Relaxed structures: P63/mmc TaS2(0001) on P4/mbm Mo3B2(201)

11 cells of TaS2(0001) on 2 of Mo3B2(201), with [5-4-10] along [10-2]; the film is strained by +2.5% and −3.0% in the plane and −0.1% along its normal. The learned potential PET-MAD placed the film on the substrate, for up to three pairs of terminations. DFT then relaxed up to 6 Å on each side of the interface, with the rest of the substrate held and the rest of the film rigid, and the same atoms of each slab alone.

The interface (48 B, 72 Mo, 44 S and 22 Ta atoms), relaxed in r2SCAN+rVV10:
186
Lattice="0 8.6958 0 -12.0208 0 0 0 0 35.84" pbc="T T F"
B -9.737 2.284 6.542
B -3.727 2.284 6.542
B -11.301 6.631 6.542
B -5.291 6.631 6.542
Mo -10.867 0.248 6.791
Mo -4.856 0.248 6.791
Mo -10.17 4.597 6.79
Mo -4.16 4.597 6.79
Mo -11.992 2.68 6.97
Mo -5.981 2.68 6.97
Mo -9.049 7.031 6.968
Mo -3.039 7.031 6.968
B -8.335 3.175 7.172
B -2.325 3.175 7.172
B -6.696 7.523 7.174
B -0.685 7.523 7.174
Mo -8.045 0.858 7.33
Mo -2.034 0.858 7.33
Mo -6.982 5.202 7.331
Mo -0.972 5.202 7.331
B -11.37 4.301 8.655
B -5.359 4.301 8.655
B -9.668 8.648 8.658
B -3.658 8.648 8.658
Mo -10.075 2.305 8.828
Mo -4.065 2.305 8.828
Mo -10.963 6.653 8.828
Mo -4.952 6.653 8.828
Mo -12.017 0.41 9.059
Mo -6.006 0.41 9.059
Mo -9.021 4.758 9.059
Mo -3.011 4.758 9.059
Mo -7.055 2.908 9.421
Mo -1.044 2.908 9.421
Mo -7.97 7.253 9.421
Mo -1.96 7.253 9.421
B -8.335 0.885 9.579
B -2.324 0.885 9.579
B -6.693 5.232 9.58
B -0.682 5.232 9.58
B -11.361 2.007 10.783
B -5.35 2.007 10.783
B -9.676 6.355 10.783
B -3.666 6.355 10.783
Mo -10.991 4.338 10.955
Mo -4.981 4.338 10.955
Mo -10.045 8.684 10.954
Mo -4.035 8.684 10.954
Mo -9.017 2.477 11.283
Mo -3.007 2.477 11.283
Mo -6.011 6.823 11.283
Mo 0 6.823 11.283
Mo -7.049 0.611 11.609
Mo -1.038 0.611 11.609
Mo -7.977 4.959 11.609
Mo -1.967 4.959 11.609
B -6.687 2.932 11.763
B -0.677 2.932 11.763
B -8.339 7.28 11.763
B -2.329 7.28 11.763
B -9.692 4.074 12.957
B -3.682 4.074 12.957
B -11.344 8.422 12.957
B -5.334 8.422 12.957
Mo -10.983 2.046 13.11
Mo -4.972 2.046 13.11
Mo -10.054 6.394 13.11
Mo -4.043 6.394 13.11
Mo -9.028 0.186 13.427
Mo -6.012 4.523 13.45
Mo -0.002 4.54 13.414
Mo -2.99 0.184 13.456
Mo -7.977 2.672 13.755
Mo -1.972 2.672 13.772
Mo -7.051 7.025 13.755
Mo -1.038 7.023 13.76
B -6.661 0.655 13.913
B -0.666 0.656 13.929
B -8.345 5.003 13.928
B -2.354 4.998 13.92
B -9.683 1.789 15.125
B -3.656 1.785 15.141
B -11.349 6.143 15.112
B -5.344 6.143 15.111
Mo -10.067 4.125 15.304
Mo -4.042 4.112 15.331
Mo -4.954 8.488 15.308
Mo -10.986 8.481 15.353
Mo -12.01 2.261 15.625
Mo -6 2.261 15.645
Mo -9.032 6.608 15.642
Mo -2.998 6.603 15.641
Mo -7.95 0.383 15.828
Mo -1.064 4.718 15.831
Mo -1.878 0.385 15.918
Mo -7.085 4.725 15.873
B -6.663 7.088 16.029
B -0.631 7.075 16.027
B -2.358 2.733 16.085
B -8.383 2.75 16.063
B -11.316 3.863 17.349
Mo -5.047 6.185 17.326
Mo -10.019 1.787 17.443
B -5.38 3.845 17.408
Mo -11.114 6.213 17.445
B -9.683 8.188 17.365
B -3.626 8.203 17.388
Mo -3.947 1.857 17.453
Mo -8.999 4.365 17.83
Mo -5.936 8.667 17.832
Mo -7.187 2.415 17.921
Mo -1.06 2.508 17.902
Mo -3.051 4.362 17.908
Mo -1.864 6.729 17.863
Mo -7.872 6.845 17.917
B -8.286 0.389 17.998
B -0.702 4.722 18.024
B -2.257 0.331 18.207
B -6.656 4.71 18.328
Mo -11.906 8.653 18.394
S -10.411 1.247 20.014
S -3.861 2.703 20.002
S -2.846 5.872 20.027
S -11.496 6.644 20.006
S -1.83 0.374 20.073
S -5.139 8.248 20.149
S -0.604 3.473 20.168
S -9.356 4.299 20.244
S -6.2 5.037 20.232
S -7.234 1.982 20.296
S -8.295 7.415 20.261
Ta -1.018 5.388 21.641
Ta -3.238 7.718 21.648
Ta -11.915 8.555 21.586
Ta -2.085 2.242 21.69
Ta -10.856 2.995 21.744
Ta -4.284 4.557 21.654
Ta -8.688 0.596 21.75
Ta -5.354 1.44 21.755
Ta -9.765 6.189 21.785
Ta -6.469 6.932 21.804
Ta -7.569 3.803 21.887
S -1.741 0.325 23.139
S -10.557 1.105 23.225
S -3.904 2.738 23.224
S -0.681 3.551 23.244
S -2.847 5.882 23.174
S -11.654 6.724 23.183
S -7.205 1.88 23.312
S -9.459 4.309 23.329
S -6.046 5.082 23.311
S -8.319 7.467 23.325
S -4.99 8.265 23.262
S -6.897 0.035 26.202
S -3.619 0.826 26.202
S -0.341 1.617 26.202
S -9.083 2.407 26.202
S -5.804 3.197 26.202
S -2.526 3.988 26.202
S -11.268 4.779 26.202
S -7.99 5.569 26.202
S -4.712 6.36 26.202
S -1.433 7.15 26.202
S -10.176 7.941 26.202
Ta -8.731 0.545 27.75
Ta -5.452 1.336 27.75
Ta -2.174 2.126 27.75
Ta -10.916 2.917 27.75
Ta -7.638 3.707 27.75
Ta -4.36 4.498 27.75
Ta -1.081 5.288 27.75
Ta -9.824 6.079 27.75
Ta -6.545 6.87 27.75
Ta -3.267 7.66 27.75
Ta -12.009 8.45 27.75
S -6.9 0.031 29.312
S -3.621 0.822 29.312
S -0.343 1.612 29.312
S -9.085 2.403 29.312
S -5.807 3.193 29.312
S -2.529 3.984 29.312
S -11.271 4.774 29.312
S -7.993 5.565 29.312
S -4.714 6.355 29.312
S -1.436 7.146 29.312
S -10.178 7.936 29.312

The strained slab of P63/mmc TaS2(0001) alone (44 S and 22 Ta atoms), relaxed in r2SCAN+rVV10:
66
Lattice="0 8.6958 0 -12.0208 0 0 0 0 22.4" pbc="T T F"
S -1.76 0.373 6.593
S -10.501 1.162 6.594
S -7.223 1.954 6.593
S -3.945 2.744 6.593
S -0.666 3.535 6.593
S -9.409 4.325 6.592
S -6.13 5.116 6.594
S -2.852 5.906 6.593
S -11.594 6.697 6.594
S -8.316 7.488 6.593
S -5.037 8.278 6.594
Ta -8.682 0.656 8.153
Ta -5.406 1.445 8.153
Ta -2.126 2.237 8.153
Ta -10.87 3.025 8.153
Ta -7.592 3.818 8.153
Ta -4.311 4.607 8.153
Ta -1.036 5.399 8.153
Ta -9.775 6.187 8.153
Ta -6.5 6.98 8.153
Ta -3.219 7.769 8.153
Ta -11.964 8.561 8.153
S -1.761 0.373 9.706
S -10.502 1.163 9.706
S -7.224 1.955 9.707
S -3.946 2.744 9.706
S -0.667 3.535 9.706
S -9.41 4.325 9.707
S -6.131 5.116 9.706
S -2.853 5.907 9.707
S -11.595 6.697 9.705
S -8.318 7.488 9.706
S -5.038 8.278 9.706
S -6.907 0.083 12.698
S -3.628 0.874 12.698
S -0.35 1.664 12.698
S -9.092 2.455 12.698
S -5.814 3.245 12.698
S -2.536 4.036 12.698
S -11.278 4.826 12.698
S -8 5.617 12.698
S -4.721 6.407 12.698
S -1.443 7.198 12.698
S -10.185 7.989 12.698
Ta -8.74 0.593 14.246
Ta -5.462 1.384 14.246
Ta -2.184 2.174 14.246
Ta -10.926 2.965 14.246
Ta -7.648 3.755 14.246
Ta -4.369 4.546 14.246
Ta -1.091 5.336 14.246
Ta -9.833 6.127 14.246
Ta -6.555 6.917 14.246
Ta -3.276 7.708 14.246
Ta -12.019 8.498 14.246
S -6.909 0.079 15.807
S -3.631 0.87 15.807
S -0.352 1.66 15.807
S -9.095 2.451 15.807
S -5.816 3.241 15.807
S -2.538 4.032 15.807
S -11.281 4.822 15.807
S -8.002 5.613 15.807
S -4.724 6.403 15.807
S -1.445 7.194 15.807
S -10.188 7.984 15.807
